Relaxed structures from a DFT study of one Zr atom on free-standing monolayer 1H-WS2 with one S vacancy in the upper face

They can include metastable forms and reference structures, such as a clean host or a free molecule. Learned potentials proposed many of the starting structures, and made any amorphous part.

A slab (S53W27Zr, net moment 2 μB), relaxed in r2SCAN+rVV10:
81
Lattice="14.2655 8.2362 0 -14.2655 8.2362 0 0 0 17" pbc="T T F"
S -0.001 0.022 6.667
S -1.589 2.828 6.792
S 1.587 2.828 6.792
S -11.043 8.23 6.792
S 11.041 8.23 6.792
S -1.637 13.717 6.792
S 1.635 13.717 6.792
S -4.758 2.768 6.889
S 4.756 2.768 6.889
S -9.475 5.492 6.875
S -6.328 5.51 6.91
S -3.176 5.519 6.902
S 3.173 5.519 6.902
S 6.326 5.51 6.91
S 9.473 5.492 6.875
S -0.001 5.554 6.875
S -7.919 8.259 6.902
S -4.756 8.258 6.921
S -1.591 8.271 6.91
S 1.589 8.271 6.91
S 4.754 8.258 6.921
S 7.917 8.259 6.902
S -6.35 10.993 6.91
S -3.174 10.997 6.902
S -0.001 11.001 6.889
S 3.172 10.997 6.902
S 6.348 10.993 6.91
W -1.557 0.92 8.261
W 1.555 0.92 8.261
W -0.001 14.698 8.261
W -3.154 3.663 8.435
W -0.001 3.68 8.377
W 3.152 3.663 8.435
W -11.099 6.429 8.378
W 11.097 6.429 8.378
W -9.537 9.168 8.435
W 9.535 9.168 8.435
W -1.577 11.943 8.435
W 1.575 11.943 8.435
W -6.332 3.677 8.469
W 6.33 3.677 8.469
W -7.924 6.426 8.461
W -4.75 6.423 8.479
W -1.585 6.431 8.461
W 1.583 6.431 8.461
W 4.748 6.423 8.479
W 7.922 6.426 8.461
W -6.348 9.17 8.479
W -3.17 9.181 8.479
W -0.001 9.184 8.469
W 3.168 9.181 8.479
W 6.346 9.17 8.479
W -4.759 11.918 8.461
W 4.757 11.918 8.461
S -1.513 2.664 9.945
S 1.511 2.664 9.945
S -11.223 8.246 9.945
S 11.221 8.246 9.945
S -1.533 13.864 9.945
S 1.531 13.864 9.945
S -4.728 2.751 10.011
S 4.726 2.751 10.011
S -9.541 5.53 9.994
S -6.342 5.508 10.034
S -3.153 5.483 10.022
S -0.001 5.479 9.994
S 3.151 5.483 10.022
S 6.34 5.508 10.034
S 9.539 5.53 9.994
S -7.961 8.257 10.022
S -4.756 8.258 10.042
S -1.582 8.259 10.034
S 1.58 8.259 10.034
S 4.754 8.258 10.042
S 7.959 8.257 10.022
S -6.344 11.007 10.034
S -3.154 11.034 10.022
S -0.001 11.036 10.011
S 3.152 11.034 10.022
S 6.342 11.007 10.034
Zr -0.001 0.022 10.333

A slab (S53W27Zr), relaxed in r2SCAN+rVV10:
81
Lattice="14.2655 8.2362 0 -14.2655 8.2362 0 0 0 17" pbc="T T F"
Zr 12.602 9.194 6.092
S -14.197 8.196 7.568
S -1.57 2.778 7.707
S 1.631 2.804 7.661
S 0.013 5.531 7.736
S 11.073 8.205 7.708
S -11.092 8.265 7.71
S -4.785 13.694 7.736
S -1.614 13.657 7.661
S 1.562 13.709 7.71
S -4.755 2.744 7.765
S 4.771 2.753 7.756
S -9.524 5.498 7.759
S -6.346 5.49 7.783
S -3.176 5.49 7.772
S 3.189 5.517 7.762
S 6.339 5.495 7.774
S -7.93 8.233 7.768
S -4.764 8.223 7.785
S -1.59 8.233 7.773
S 4.762 8.249 7.785
S 7.922 8.241 7.772
S 1.595 8.252 7.772
S -6.35 10.964 7.772
S -3.184 10.951 7.762
S 0 10.963 7.756
S 3.17 10.986 7.768
S 6.337 10.986 7.783
W 1.5 1.006 9.18
W -0.123 14.67 9.18
W -1.404 0.809 9.267
W -3.159 3.638 9.312
W -6.334 3.656 9.338
W 0.058 3.672 9.265
W 3.172 3.667 9.301
W 6.339 3.661 9.333
W -11.147 6.435 9.277
W -7.945 6.409 9.334
W -4.755 6.394 9.346
W -1.579 6.396 9.325
W 1.593 6.416 9.323
W 4.761 6.415 9.341
W 7.937 6.404 9.325
W -6.354 9.14 9.343
W -3.176 9.141 9.341
W -9.529 9.16 9.307
W -0.002 9.151 9.333
W 3.172 9.167 9.343
W 6.35 9.156 9.346
W 9.534 9.151 9.312
W -4.761 11.884 9.323
W -1.591 11.891 9.301
W 1.568 11.907 9.307
W 4.742 11.911 9.334
W -3.153 14.585 9.265
S -1.479 2.645 10.815
S 11.235 8.193 10.816
S -11.234 8.279 10.8
S 1.477 13.824 10.8
S -4.723 2.726 10.89
S 1.551 2.7 10.851
S 4.737 2.741 10.881
S -9.572 5.525 10.872
S -6.353 5.486 10.902
S -3.15 5.457 10.892
S 0.015 5.468 10.871
S 3.166 5.481 10.889
S 6.351 5.493 10.897
S -7.966 8.236 10.896
S -4.762 8.226 10.908
S -1.582 8.224 10.896
S 1.586 8.24 10.898
S 4.76 8.246 10.908
S 7.964 8.234 10.893
S -6.343 10.978 10.898
S -3.164 10.988 10.889
S -0.006 10.998 10.881
S 3.148 11.016 10.896
S 6.338 10.994 10.902
S -4.729 13.725 10.871
S -1.564 13.778 10.851

A slab (S53W27Zr), relaxed in r2SCAN+rVV10:
81
Lattice="14.2655 8.2362 0 -14.2655 8.2362 0 0 0 17" pbc="T T F"
Zr -2.122 15.121 6.356
S -1.051 13.142 6.81
S 14.196 8.243 7.022
S 1.787 13.602 7.197
S 1.577 2.772 7.294
S 9.586 5.596 7.309
S -11.119 8.25 7.285
S -3.17 10.913 7.302
S -1.642 2.82 7.352
S 4.755 2.756 7.355
S -9.45 5.464 7.399
S -0.002 5.539 7.396
S 3.183 5.503 7.407
S 6.348 5.527 7.398
S -7.933 8.232 7.388
S -4.766 8.212 7.414
S -1.574 8.203 7.421
S 1.63 8.202 7.445
S 10.908 8.596 7.387
S 0.117 10.785 7.362
S 3.242 10.923 7.423
S -6.341 10.99 7.353
S -4.827 2.836 7.51
S -6.345 5.502 7.477
S -3.193 5.502 7.46
S 4.775 8.248 7.47
S 7.893 8.31 7.47
S 6.354 10.995 7.501
W 0.048 14.542 8.481
W 1.403 0.9 8.745
W -1.473 0.985 8.828
W -1.527 11.814 8.79
W 3.15 14.634 8.849
W 3.155 3.637 8.914
W -0.007 3.674 8.893
W 6.345 3.671 8.923
W 11.082 6.592 8.898
W -9.557 9.158 8.898
W -6.352 9.171 8.944
W -3.17 9.155 8.947
W -4.704 11.93 8.853
W 1.617 11.871 8.897
W -3.175 3.681 9.023
W -7.944 6.437 8.995
W -4.763 6.427 9.027
W -1.586 6.404 8.999
W 1.599 6.383 8.99
W 4.764 6.396 8.993
W 7.954 6.435 8.95
W 0.026 9.093 8.997
W 3.183 9.137 9.028
W 4.751 11.906 9.017
W -6.367 3.712 9.083
W 6.333 9.162 9.062
W 9.445 9.245 9.072
S -1.489 13.808 10.169
S 1.459 13.829 10.327
S 1.512 2.625 10.41
S -11.296 8.254 10.365
S -3.128 11.049 10.429
S -4.683 13.733 10.449
S -1.487 2.686 10.496
S 0.009 5.448 10.53
S 3.173 5.425 10.532
S 6.377 5.472 10.514
S -9.589 5.553 10.519
S -7.982 8.296 10.51
S -4.768 8.297 10.538
S 11.245 8.338 10.483
S -9.528 10.966 10.474
S -6.292 11.033 10.456
S -0.001 11.005 10.465
S -4.754 2.811 10.644
S -3.158 5.507 10.587
S -6.374 5.567 10.608
S -1.605 8.247 10.551
S 1.594 8.2 10.58
S 4.748 8.204 10.598
S 7.926 8.207 10.609
S 3.133 11.011 10.556
S 6.304 11.007 10.627

A slab (S53W27Zr), relaxed in r2SCAN+rVV10:
81
Lattice="14.2655 8.2362 0 -14.2655 8.2362 0 0 0 17" pbc="T T F"
Zr -0.003 1.875 5.984
S -0.001 0.009 7.747
S -1.583 2.729 7.847
S 1.581 2.728 7.847
S -11.071 8.249 7.808
S 11.069 8.249 7.808
S -1.569 13.725 7.834
S 1.567 13.725 7.834
S -6.336 5.493 7.879
S -3.172 5.499 7.876
S -0.001 5.483 7.882
S 3.169 5.499 7.876
S 6.334 5.492 7.879
S 9.497 5.483 7.857
S -7.915 8.238 7.875
S -4.748 8.24 7.891
S -1.583 8.238 7.896
S 1.581 8.238 7.896
S 4.746 8.24 7.891
S 7.913 8.238 7.874
S -9.495 10.984 7.867
S -6.335 10.977 7.881
S -3.162 10.983 7.884
S -0.001 10.983 7.888
S 3.16 10.983 7.884
S 6.333 10.977 7.881
S 9.493 10.984 7.867
S 4.766 13.719 7.858
W -12.676 9.054 9.348
W 12.674 9.055 9.347
W -0.001 3.636 9.438
W -3.182 3.652 9.416
W 3.18 3.652 9.416
W -11.101 6.427 9.388
W -7.928 6.407 9.434
W -4.751 6.404 9.448
W -1.583 6.395 9.449
W 1.581 6.395 9.449
W 4.749 6.403 9.448
W 7.926 6.407 9.433
W 11.099 6.428 9.388
W -9.519 9.147 9.423
W 9.517 9.147 9.423
W -6.341 9.151 9.448
W 6.338 9.151 9.448
W -7.923 11.895 9.439
W -4.75 11.901 9.438
W -1.578 11.92 9.436
W 1.576 11.92 9.436
W 4.748 11.901 9.438
W 7.92 11.895 9.439
W 0 14.737 9.353
W -3.166 9.159 9.456
W -0.001 9.158 9.457
W 3.164 9.158 9.456
S -1.57 2.638 10.942
S 1.568 2.637 10.942
S -9.535 5.508 10.981
S -6.346 5.489 11.003
S -3.166 5.463 11.005
S -0.001 5.456 11.007
S 3.164 5.463 11.005
S 6.344 5.489 11.003
S 9.534 5.508 10.98
S -11.158 8.218 10.976
S -7.943 8.235 11
S -4.755 8.236 11.014
S -1.584 8.231 11.016
S 1.582 8.231 11.016
S 4.752 8.235 11.014
S 7.941 8.235 11
S 11.156 8.219 10.976
S -9.52 10.974 10.992
S -6.337 10.987 11.006
S -3.16 11.008 11.008
S -0.001 11.01 11.009
S 3.158 11.007 11.008
S 6.335 10.986 11.006
S 9.517 10.974 10.992
S -1.544 13.828 10.954
S 1.543 13.828 10.954

A slab (S53W27Zr), relaxed in r2SCAN+rVV10:
81
Lattice="14.2655 8.2362 0 -14.2655 8.2362 0 0 0 17" pbc="T T F"
S -1.605 12.993 5.668
Zr -1.483 14.47 7.338
S -14.243 8.225 8.029
S -4.751 2.748 8.149
S -1.589 2.723 8.111
S 1.61 2.729 8.126
S -9.508 5.498 8.146
S 11.116 8.188 8.11
S -11.084 8.26 8.126
S 4.77 2.761 8.174
S -6.326 5.51 8.161
S -3.16 5.503 8.159
S 0.006 5.504 8.153
S 3.174 5.498 8.172
S 6.351 5.498 8.183
S 4.75 8.247 8.18
S 7.921 8.234 8.165
S -7.913 8.259 8.17
S -4.734 8.272 8.183
S -1.579 8.272 8.181
S 1.577 8.268 8.18
S -6.318 11.001 8.196
S 3.148 11.002 8.183
S 6.339 10.989 8.163
S -3.129 11.064 8.21
S -0.029 11.064 8.2
S -4.718 13.717 8.187
S 1.505 13.728 8.153
W -12.728 9.101 9.649
W 12.735 9.095 9.627
W -3.153 3.646 9.702
W 0.006 3.629 9.679
W -6.33 3.669 9.715
W 3.166 3.651 9.724
W 6.346 3.671 9.749
W -11.112 6.424 9.689
W -7.923 6.419 9.718
W -4.739 6.419 9.729
W -1.577 6.413 9.725
W 1.583 6.414 9.728
W 4.755 6.412 9.741
W 7.94 6.416 9.743
W 9.527 9.149 9.706
W -9.517 9.162 9.724
W -6.331 9.165 9.746
W -0.003 9.192 9.749
W 3.167 9.171 9.743
W 6.347 9.161 9.731
W 4.754 11.915 9.724
W -3.151 9.191 9.753
W -4.733 11.926 9.765
W 1.569 11.938 9.753
W -1.563 12.03 9.765
W -3.151 14.627 9.776
W 0.049 14.721 9.761
S -1.533 2.657 11.225
S 1.539 2.663 11.245
S -11.174 8.24 11.249
S -4.737 2.74 11.268
S 4.744 2.746 11.298
S -9.522 5.52 11.268
S -6.333 5.5 11.28
S -3.151 5.474 11.28
S 0.002 5.458 11.267
S 3.157 5.483 11.293
S 6.343 5.506 11.306
S 9.516 5.515 11.33
S -7.936 8.24 11.292
S -4.739 8.249 11.304
S -1.575 8.245 11.3
S 1.58 8.249 11.3
S 4.759 8.249 11.3
S 7.954 8.259 11.289
S 11.19 8.263 11.258
S -6.333 10.99 11.315
S -3.116 11.035 11.319
S -0.02 11.034 11.321
S 3.172 11.01 11.302
S 6.348 11 11.284
S 1.596 13.809 11.302
S -1.522 13.853 11.332
